Relaxed point defects in FeGa (R-3m)

Each is one defect in a periodic cell, named by the atoms that it adds and removes. Nearby atoms may have rearranged, and its site needn't be the most stable one. Unless it was free, the lattice is the bulk crystal's, which may come from another functional.

One interstitial H atom (Fe26Ga26H, net moment 60.9 μB), relaxed in r2SCAN with the lattice free:
53
Lattice="0 7.2029 5.1428 -6.2379 -3.6014 5.1428 0 0 15.4285" pbc="T T T"
Fe -1.367 -0.79 1.937
Fe -2.16 -1.248 4.487
Fe -6.237 -3.601 5.212
Ga -4.061 -2.345 5.719
Fe -1.369 0.791 5.769
Fe -6.237 -2.022 7.08
Ga -2.173 -1.255 7.13
Fe -4.072 2.352 7.057
Ga -4.826 -0.009 7.698
Ga -2.405 4.185 7.698
Ga -2.174 1.256 8.28
Fe -4.078 -2.355 8.363
Ga -6.237 -3.601 8.996
Fe -6.237 -1.106 9.63
Fe -1.367 -0.79 9.633
Ga -4.049 2.339 9.72
Ga -3.816 -0.587 10.276
Ga -1.399 3.6 10.276
Fe -4.867 -2.811 10.912
Ga -6.237 1.09 10.862
Fe -2.149 1.241 10.928
Fe -2.163 -1.249 12.2
Fe -4.869 2.812 12.223
Ga -6.237 -1.091 12.273
Fe -6.237 -3.601 12.846
Ga -3.831 0.584 12.841
Ga -2.42 3.027 12.841
Ga -4.062 -2.346 13.423
Fe -1.419 0.82 13.488
Fe -6.237 1.109 13.506
Fe -6.237 -2.021 14.775
Fe -4.076 2.354 14.773
Ga -2.186 -1.263 14.863
Ga -4.837 -0.002 15.419
Ga -2.416 4.191 15.419
Ga -2.174 1.256 16.005
Fe -4.087 -2.36 16.071
Fe -6.237 2.02 16.055
Ga -6.237 -3.601 16.694
Fe -6.237 -1.102 17.343
Ga -4.063 2.346 17.416
Ga -3.815 -0.575 17.984
Ga -1.409 3.593 17.984
Fe -4.817 -2.782 18.63
Ga -6.237 1.09 18.566
Fe -2.157 1.246 18.648
H -6.237 -3.601 18.981
Fe -4.869 2.812 19.918
Ga -6.237 -1.075 20.006
Ga -3.819 0.59 20.562
Ga -2.42 3.014 20.562
Fe -6.237 1.119 21.214
Fe -6.237 1.962 23.773

One interstitial N atom (Fe39Ga39N, net moment 92.3 μB), relaxed in r2SCAN with the lattice free:
79
Lattice="-0.0056 -7.2184 10.2976 6.2305 -10.8333 15.439 -0.0162 14.4326 2.5713" pbc="T T T"
Fe -0.009 9.711 1.93
Fe 0.022 1.581 1.953
Fe -0.003 5.638 3.211
Ga 0.015 -0.006 3.876
Fe -0.002 2.486 4.517
Ga 0.018 9.723 4.57
Fe -0.005 7.212 5.152
Fe 0.055 -1.603 5.777
Fe 1.359 0.767 5.814
Fe 0.01 11.93 5.806
N 0.971 -3.041 6.966
Fe 1.357 6.407 7.071
Fe 0.005 8.799 7.084
Ga 2.186 -1.26 7.213
Ga -0.009 2.523 7.156
Ga 1.468 10.786 7.583
Ga 2.463 -4.233 7.707
Ga 2.414 4.191 7.739
Ga 2.151 1.275 8.32
Fe 2.145 8.418 8.349
Fe -0.011 4.714 8.373
Ga -0.013 7.185 9.001
Fe 2.145 5.948 9.648
Fe 1.349 -0.767 9.678
Ga 0.03 -4.739 9.776
Ga 2.418 -2.997 10.273
Ga 1.39 3.606 10.306
Ga 2.19 -5.983 10.885
Fe -0.013 5.629 10.945
Fe 1.347 8.007 10.919
Fe 0.01 -2.499 10.983
Fe 2.155 1.252 10.962
Fe 1.359 -8.002 12.231
Fe 2.142 -1.254 12.225
Ga 4.052 -4.852 12.283
Ga 2.157 5.953 12.29
Ga 3.825 -7.776 12.848
Ga 1.412 -3.614 12.88
Ga 3.809 0.578 12.879
Ga 2.413 3.006 12.864
Fe -0.018 7.207 12.877
Ga 4.045 -2.346 13.44
Fe 2.146 -5.962 13.54
Fe 1.358 0.781 13.51
Fe 4.086 4.851 13.499
Fe 2.204 -8.437 14.742
Fe 4.827 -4.366 14.831
Fe 4.067 2.35 14.802
Ga 2.156 -1.282 14.865
Ga 4.828 -0.009 15.443
Ga 2.42 4.227 15.371
Ga 3.802 -6.627 15.493
Ga 2.391 -4.209 15.473
Ga 4.069 -9.55 16.037
Ga 2.185 1.213 16.006
Fe 4.064 -2.368 16.102
Fe 4.847 4.387 16.083
Ga 6.222 -3.612 16.739
Fe 4.879 -11.609 17.39
Fe 4.061 -4.875 17.379
Ga 4.046 2.349 17.45
Ga 4.852 -7.224 18.038
Ga 3.806 -0.612 18.013
Ga 6.209 1.082 18.596
Fe 4.121 -9.563 18.69
Fe 4.859 -2.831 18.658
Fe 4.079 -12.069 19.945
Ga 4.056 -4.884 20.015
Ga 3.805 -7.812 20.608
Ga 3.811 0.574 20.552
Fe 4.867 -10.046 21.236
Ga 6.218 -6.142 21.161
Ga 4.046 -2.364 21.154
Fe 6.185 -15.602 22.496
Fe 4.85 -4.417 22.514
Ga 4.752 -0.024 23.055
Fe 6.211 -10.808 23.185
Ga 6.051 -13.314 23.906
Fe 6.215 -9.248 25.119

One interstitial C atom (CFe39Ga39, net moment 92.3 μB), relaxed in r2SCAN with the lattice free:
79
Lattice="-0.0124 7.2083 -10.2943 -6.2261 -10.8098 15.4358 -0.0035 14.4299 2.5829" pbc="T T T"
Fe -0.03 8.781 -8.378
Fe -0.024 16.92 -8.371
Ga -0.019 19.121 -7.148
Ga -0.041 7.195 -6.472
Fe -0.009 9.703 -5.851
Ga -0.054 16.933 -5.735
Fe -0.022 14.427 -5.168
Fe -1.425 7.952 -4.559
Fe -0.026 5.617 -4.548
Fe -0.033 19.136 -4.511
Ga -0.239 9.688 -3.33
Fe -0.024 2.486 -3.249
Ga -2.194 5.907 -3.174
Fe -1.383 13.628 -3.227
Fe -0.036 15.999 -3.228
Ga -2.445 3.012 -2.611
Fe -0.035 7.176 -2.616
Ga -2.446 11.385 -2.562
Ga -1.429 18.028 -2.59
Ga -2.233 8.394 -2.007
Fe -0.049 11.909 -1.947
Fe -2.179 15.667 -1.949
Ga -0.025 14.425 -1.293
Fe -1.37 6.418 -0.662
Fe -2.171 13.173 -0.651
Ga -0.04 2.512 -0.597
Ga -2.441 4.19 -0.042
Ga -1.47 10.823 0.087
Ga -2.199 1.251 0.551
Fe -0.009 4.723 0.616
Fe -2.186 8.44 0.637
Fe -0.025 12.847 0.636
Fe -1.399 15.217 0.625
Fe -1.39 -0.793 1.91
Fe -2.117 5.947 1.877
Ga -4.086 2.354 1.953
Ga -2.201 13.165 1.995
Ga -3.839 -0.594 2.532
Ga -1.392 3.602 2.533
Ga -3.79 7.821 2.572
Ga -2.437 10.221 2.6
Fe -0.025 14.426 2.562
Ga -4.078 4.883 3.049
Fe -2.184 1.253 3.185
Fe -1.369 7.979 3.192
Fe -4.109 12.072 3.205
Fe -2.182 -1.251 4.466
Fe -4.884 2.832 4.459
Ga -2.155 5.906 4.539
Fe -4.109 9.616 4.512
Ga -3.851 0.588 5.095
Ga -2.44 3.007 5.078
Ga -2.44 11.419 5.145
Ga -4.815 7.26 5.295
Ga -4.096 -2.324 5.698
Ga -2.212 8.436 5.693
Fe -4.045 4.818 5.82
Fe -4.901 11.621 5.779
Fe -4.1 2.353 7.029
Fe -4.891 -4.396 7.055
Ga -4.062 9.601 7.146
Ga -4.83 0 7.683
Ga -3.816 6.596 7.748
Fe -4.103 -2.37 8.335
Fe -6.222 2.03 8.311
Fe -4.897 4.397 8.34
Fe -4.091 -4.865 9.599
Ga -4.033 2.404 9.686
Ga -3.823 -0.613 10.276
Ga -3.834 7.806 10.274
Ga -6.189 1.13 10.792
Fe -4.9 -2.839 10.865
Ga -4.092 4.89 10.857
Fe -4.885 2.82 12.22
Ga -4.851 7.212 12.842
Ga -6.227 -6.129 13.41
C -5.272 -0.586 13.647
Fe -6.178 -1.984 14.757
Ga -6.227 -3.575 16.682

One interstitial He atom (Fe39Ga39He, net moment 92.2 μB), relaxed in r2SCAN with the lattice free:
79
Lattice="-0.019 7.2647 -10.2941 -6.2162 -10.8938 15.4319 -0.0036 14.4788 2.5381" pbc="T T T"
Fe -0.022 8.838 -8.335
Fe -0.05 12.925 -7.083
Fe -0.037 9.739 -5.786
Ga -1.369 3.639 -5.156
Ga -0.025 11.989 -4.589
Fe -1.361 8.035 -4.463
Ga -2.067 5.76 -3.213
Fe -1.318 13.808 -3.248
Ga -2.406 3.021 -2.567
Fe -0.011 7.242 -2.568
Ga -2.453 8.035 -2.034
He -1.816 10.015 -2.024
Fe -2.142 15.787 -1.951
Fe -0.036 8.817 -0.663
Fe -2.118 13.246 -0.696
Ga -0.029 2.522 -0.562
Fe -1.346 6.382 -0.615
Ga -2.403 4.184 0.014
Ga -1.358 10.923 0.108
Ga -2.168 1.234 0.587
Fe -2.156 8.505 0.618
Fe -1.355 15.282 0.605
Ga -0.014 7.247 1.281
Fe -1.332 -0.795 1.948
Fe -2.161 5.987 1.918
Ga -4.04 2.354 1.996
Ga -2.145 13.224 1.961
Ga -3.801 7.868 2.545
Ga -3.788 -0.594 2.565
Ga -1.425 3.619 2.611
Ga -2.395 10.275 2.562
Fe -2.136 1.256 3.249
Ga -4.023 4.811 3.157
Fe -1.358 8.047 3.197
Fe -4.048 12.13 3.183
Fe -2.138 -1.259 4.489
Fe -4.862 2.808 4.517
Fe -4.043 9.633 4.466
Ga -2.202 6.031 4.561
Fe -6.212 -3.624 5.15
Ga -3.797 0.56 5.137
Ga -4.85 7.256 5.088
Ga -2.39 11.462 5.116
Ga -2.42 2.994 5.234
Ga -4.086 -2.307 5.723
Fe -4.146 4.911 5.734
Ga -2.138 8.545 5.694
Fe -4.849 11.669 5.758
Fe -4.144 2.308 7.046
Fe -4.837 -4.415 7.086
Fe -6.207 6.109 7.052
Ga -4.018 9.645 7.12
Ga -2.495 4.515 7.527
Ga -4.922 -0.037 7.728
Ga -3.833 6.747 7.686
Fe -4.834 4.396 8.311
Ga -6.206 8.337 8.253
Fe -4.041 -2.393 8.367
Ga -6.213 -3.637 9.013
Fe -4.04 -4.909 9.637
Ga -4.029 2.366 9.676
Ga -6.191 6.143 9.679
Fe -6.203 3.627 10.246
Ga -3.782 7.816 10.25
Ga -3.818 -0.635 10.312
Ga -4.016 4.875 10.82
Fe -6.171 -5.234 10.907
Fe -4.826 -2.885 10.919
Fe -6.198 8.351 10.903
Fe -6.187 -8.384 12.224
Ga -6.012 -1.117 12.245
Fe -4.823 2.831 12.182
Fe -6.187 5.205 12.187
Ga -4.792 7.215 12.821
Ga -6.129 -6.192 13.443
Fe -6.187 1.163 13.474
Ga -6.181 3.634 14.117
Fe -6.172 2.055 16.033
Fe -6.21 -6.17 16.096

One interstitial Ni atom (Fe39Ga39Ni, net moment 92.6 μB), relaxed in r2SCAN with the lattice free:
79
Lattice="-0.0113 -7.2747 10.3416 6.2109 -10.9313 15.4921 -0.053 14.4855 2.5407" pbc="T T T"
Fe 0.006 9.757 1.894
Ga 0.045 11.983 3.098
Fe -0.02 5.649 3.172
Ga -0.003 -0.02 3.856
Fe -0.017 2.498 4.471
Ga 0.022 9.768 4.543
Fe -0.007 7.217 5.108
Fe 0.035 12.037 5.682
Fe 1.301 0.767 5.816
Fe 1.359 6.402 7.054
Fe 0.046 8.697 7.05
Ga 2.043 -1.373 7.192
Ga 0.042 2.535 7.153
Ga 2.36 -4.228 7.72
Ga 2.403 4.191 7.729
Ga 1.366 10.82 7.706
Ga 2.161 1.191 8.316
Fe 2.144 8.457 8.34
Fe -0.007 4.719 8.358
Ga -0.006 7.18 8.982
Fe 2.148 5.952 9.648
Fe 1.284 -0.842 9.669
Fe 0.001 1.578 9.704
Fe 0.007 -7.278 10.346
Ga 2.37 -3.05 10.316
Ga 1.386 3.606 10.306
Ga 2.04 -5.894 10.851
Fe 0.006 5.635 10.94
Fe 1.317 8.018 10.89
Fe 2.135 1.239 10.965
Ga -0.029 -0.012 11.619
Ni 4.016 -6.745 11.723
Fe 2.117 -1.262 12.235
Fe 1.484 -8.028 12.264
Ga 2.198 6.054 12.307
Ga 3.874 -4.562 12.385
Ga 1.326 -3.655 12.879
Ga 3.794 0.557 12.859
Ga 2.402 3.013 12.879
Ga 3.788 -8.189 13.379
Ga 4.095 -2.227 13.505
Fe 1.357 0.759 13.527
Fe 2.131 -6.012 13.583
Fe 4.071 4.87 13.563
Fe 4.044 2.272 14.78
Fe 4.8 -4.408 14.868
Ga 2.113 -1.35 14.888
Fe 2.018 -8.579 14.96
Ga 2.372 4.103 15.446
Ga 2.365 -4.241 15.507
Ga 4.819 -0.046 15.472
Ga 3.716 -6.664 15.57
Ga 2.177 1.156 16.027
Ga 3.999 -9.678 16.076
Fe 4.04 -2.395 16.147
Fe 4.889 4.216 16.081
Fe 4.868 -11.703 17.41
Fe 6.165 -9.363 17.427
Fe 4.038 -4.929 17.427
Ga 4.03 2.269 17.458
Ga 4.772 -7.32 18.05
Ga 3.798 -0.651 18.058
Fe 4.018 -9.694 18.742
Fe 4.841 -2.878 18.696
Fe 4.024 -12.178 19.966
Ga 4.018 -4.942 20.044
Ga 3.759 0.59 20.534
Ga 3.753 -7.888 20.618
Ga 6.156 -6.229 21.19
Ga 4.023 -2.465 21.214
Fe 6.065 -12.578 21.304
Fe 4.848 -10.092 21.259
Fe 6.122 -15.712 22.535
Fe 4.824 -4.503 22.557
Ga 4.948 -0.226 22.739
Fe 6.167 -10.914 23.246
Ga 5.923 -13.459 23.778
Ga 6.183 -15.673 25.214
Fe 6.148 -13.439 26.45

One interstitial O atom (Fe39Ga39O, net moment 92.3 μB), relaxed in r2SCAN with the lattice free:
79
Lattice="-0.0021 -7.2383 10.3035 6.2296 -10.8724 15.4438 -0.0394 14.4585 2.5657" pbc="T T T"
Ga -0.017 11.936 3.146
Ga -0.008 0.015 3.843
Ga -0.024 9.74 4.561
Fe 0.046 -1.566 5.739
Ga -0.014 4.695 5.701
Fe 1.316 0.787 5.788
Fe -0.018 11.959 5.792
O 0.918 -3.101 7.026
Fe 1.333 6.41 7.057
Fe -0.017 8.808 7.08
Ga 2.235 -1.132 7.186
Ga 1.471 10.794 7.514
Ga 2.458 -4.281 7.702
Ga 2.386 4.194 7.723
Ga 2.09 1.34 8.316
Fe 2.115 8.436 8.345
Fe 2.119 5.938 9.636
Fe 1.326 -0.762 9.655
Ga 2.389 -3.008 10.237
Ga 1.358 3.602 10.293
Ga 2.157 -5.966 10.875
Fe 2.133 1.245 10.948
Fe -0.029 5.625 10.942
Fe 1.309 8.009 10.903
Fe -0.011 -2.502 10.983
Fe 1.357 -8.01 12.224
Fe 2.111 -1.273 12.209
Ga 4.065 -4.924 12.267
Ga 2.15 5.992 12.277
Ga 2.394 2.996 12.842
Ga 3.818 -7.803 12.865
Ga 1.391 -3.633 12.859
Ga 3.779 0.561 12.864
Ga 3.997 -2.399 13.415
Fe 2.13 -5.979 13.525
Fe 1.334 0.78 13.504
Fe 4.065 4.852 13.485
Fe 2.182 -8.477 14.738
Fe 4.792 -4.373 14.832
Fe 4.03 2.324 14.785
Ga 2.143 -1.274 14.85
Ga 2.383 4.23 15.32
Ga 4.8 -0.025 15.436
Ga 3.775 -6.642 15.483
Ga 2.358 -4.222 15.455
Ga 4.015 -9.634 16.031
Ga 2.15 1.21 15.999
Fe 4.033 -2.377 16.094
Fe 4.79 4.348 16.08
Ga 6.199 -3.631 16.73
Fe 4.869 -11.661 17.381
Fe 6.221 -9.284 17.368
Fe 4.033 -4.888 17.369
Fe 6.193 -1.143 17.362
Ga 4.041 2.286 17.436
Ga 4.83 -7.252 18.022
Ga 3.777 -0.628 18.015
Fe 6.18 3.581 18.004
Fe 6.202 -5.225 18.636
Fe 4.083 -9.593 18.667
Fe 4.832 -2.852 18.652
Fe 4.074 -12.111 19.941
Fe 6.19 -8.377 19.94
Ga 4.046 -4.93 20.004
Ga 3.776 -7.844 20.599
Fe 6.199 -3.649 20.581
Ga 3.788 0.54 20.557
Ga 4.01 -2.411 21.15
Fe 4.832 -10.088 21.218
Fe 6.131 -15.752 22.482
Fe 4.829 -4.458 22.495
Ga 6.151 -8.348 22.584
Ga 4.74 -0.035 23.067
Fe 6.189 -10.854 23.173
Fe 6.19 -6.159 23.798
Ga 6.042 -13.342 23.935
Ga 6.186 -3.714 24.431
Fe 6.174 -9.287 25.115
Ga 6.204 -15.625 25.198

One interstitial B atom (BFe39Ga39, net moment 91.6 μB), relaxed in r2SCAN with the lattice free:
79
Lattice="0.0146 -7.1908 10.2924 6.2801 -10.7903 15.4445 -0.0073 14.4053 2.5896" pbc="T T T"
Fe 0 5.6 3.201
Ga 0.023 -0.027 3.861
Fe 0.008 2.468 4.498
Ga 0.084 9.692 4.556
Fe 0.017 7.174 5.124
Fe 1.362 0.774 5.801
Fe 0.028 -4.762 7.082
Ga 0.02 2.497 7.147
Fe 1.373 6.381 7.081
Fe 0.009 8.739 7.063
Ga 2.175 -1.285 7.159
Ga 2.436 -4.236 7.731
Ga 2.442 4.167 7.725
Ga 1.397 10.781 7.762
Ga 2.192 1.23 8.299
Fe 2.147 8.411 8.363
Fe 2.175 5.94 9.61
Ga 0.014 -4.726 9.717
Fe 1.375 -0.812 9.65
Ga 2.442 -3.017 10.292
Ga 1.396 3.571 10.253
Ga 2.154 -5.901 10.831
Fe 0.014 -2.515 10.938
Fe 2.176 1.229 10.936
Fe 1.338 7.931 10.91
Ga 0.02 -0.023 11.572
Ga 2.022 5.678 12.138
Fe 1.411 -7.964 12.205
Fe 2.183 -1.267 12.209
Ga 4.089 -4.847 12.299
Ga 3.85 0.572 12.848
Ga 1.415 -3.613 12.865
Ga 2.435 2.972 12.857
Ga 3.913 -7.825 13.093
Ga 4.101 -2.347 13.444
Fe 2.179 -5.935 13.55
Fe 1.396 0.759 13.483
Fe 4.059 4.829 13.472
B 3.093 6.579 13.7
Fe 2.179 -8.46 14.827
Fe 4.905 -4.402 14.815
Fe 4.078 2.343 14.783
Ga 2.194 -1.29 14.857
Ga 4.846 -0.023 15.417
Ga 3.827 -6.607 15.501
Ga 2.448 -4.188 15.457
Ga 2.422 4.169 15.509
Ga 4.087 -9.554 16.036
Ga 2.209 1.21 16.009
Fe 4.115 -2.372 16.09
Fe 4.891 4.342 16.091
Fe 4.907 -11.594 17.399
Fe 6.274 -9.24 17.377
Fe 4.123 -4.856 17.372
Fe 6.262 -1.124 17.355
Ga 4.045 2.348 17.458
Ga 4.882 -7.216 18.02
Ga 3.85 -0.594 18.005
Fe 6.233 3.573 18.028
Fe 4.925 -2.815 18.637
Ga 6.158 1.078 18.626
Fe 4.117 -9.568 18.676
Fe 4.136 -12.027 19.945
Ga 4.095 -4.848 20.006
Ga 3.855 -7.789 20.573
Ga 3.827 0.583 20.594
Ga 4.155 -2.313 21.103
Fe 6.28 -12.374 21.245
Fe 4.919 -10.004 21.222
Ga 6.271 -6.121 21.155
Fe 6.265 1.09 21.258
Fe 4.913 -4.399 22.495
Fe 6.286 -10.806 23.171
Ga 4.955 0.008 23.157
Ga 6.272 -13.33 23.733
Fe 6.277 -6.095 23.797
Ga 6.251 -3.614 24.429
Fe 6.284 -9.234 25.104
Fe 6.215 -5.194 26.344

One interstitial S atom (Fe39Ga39S, net moment 92.3 μB), relaxed in r2SCAN with the lattice free:
79
Lattice="-0.0014 7.1278 -10.3363 -6.2972 -10.7053 15.4936 0.0367 14.4089 2.6911" pbc="T T T"
Fe 0.005 16.853 -8.4
Fe 0.006 12.791 -7.062
Ga -0.126 16.879 -5.741
Ga -1.477 3.568 -5.098
Fe -0.026 14.366 -5.149
Ga -0.021 11.868 -4.557
Fe -1.327 7.982 -4.448
Fe 0.02 19.084 -4.398
Fe -0.02 2.449 -3.211
Fe -1.384 13.588 -3.18
Fe -0.027 15.943 -3.175
Ga -2.19 5.942 -3.123
Ga -2.466 11.381 -2.569
Ga -2.434 2.919 -2.536
Ga -0.094 4.66 -1.955
Ga -2.17 8.451 -1.973
Fe -2.168 15.585 -1.858
Ga 0 14.366 -1.246
Fe -2.206 13.145 -0.708
Fe -1.366 6.416 -0.598
Ga -1.339 10.714 -0.179
Ga -2.459 4.269 0.025
Ga -2.021 1.684 0.677
Fe 0.005 4.683 0.694
Fe -2.165 8.435 0.659
Fe -1.32 15.062 0.743
Ga 0 7.193 1.325
Ga -1.972 12.451 1.647
Fe -2.17 5.964 1.975
Fe -1.295 -0.666 2.134
Ga -4.151 2.249 2.078
Ga -3.85 7.795 2.603
Ga -2.46 10.117 2.612
Ga -1.374 3.64 2.676
Ga -3.926 -0.524 2.904
Ga -4.053 4.795 3.204
Fe -1.381 7.986 3.235
Fe -4.161 11.911 3.206
S -2.828 13.78 3.253
Fe -2.167 1.33 3.396
Fe -2.13 -1.183 4.587
Fe -4.914 2.794 4.583
Ga -2.207 5.986 4.628
Fe -4.069 9.629 4.561
Fe -6.253 -3.585 5.179
Ga -2.438 3.074 5.243
Ga -4.854 7.224 5.168
Ga -3.796 0.638 5.349
Ga -2.406 11.44 5.345
Ga -4.061 -2.32 5.768
Ga -2.199 8.474 5.792
Fe -4.127 4.879 5.858
Fe -4.893 11.602 5.858
Fe -4.904 -4.319 7.167
Fe -6.237 -1.994 7.158
Fe -4.126 2.407 7.156
Ga -4.035 9.605 7.273
Ga -4.887 0.052 7.828
Ga -3.881 6.681 7.783
Fe -4.084 -2.3 8.432
Fe -4.949 4.447 8.395
Ga -6.141 8.361 8.459
Ga -6.234 -3.509 9.143
Fe -4.099 -4.724 9.759
Fe -6.273 -1.035 9.754
Ga -4.092 2.433 9.787
Ga -3.84 -0.501 10.364
Ga -3.81 7.86 10.454
Ga -4.248 5.022 10.834
Fe -6.281 -5.121 11.029
Fe -4.887 -2.724 11.057
Fe -4.94 2.865 12.26
Ga -6.237 -1.009 12.392
Fe -6.274 -3.538 12.964
Ga -5.071 7.267 12.996
Fe -6.259 1.205 13.56
Ga -6.195 -8.232 14.919
Fe -6.243 -1.976 14.881
Fe -6.155 2.124 16.181
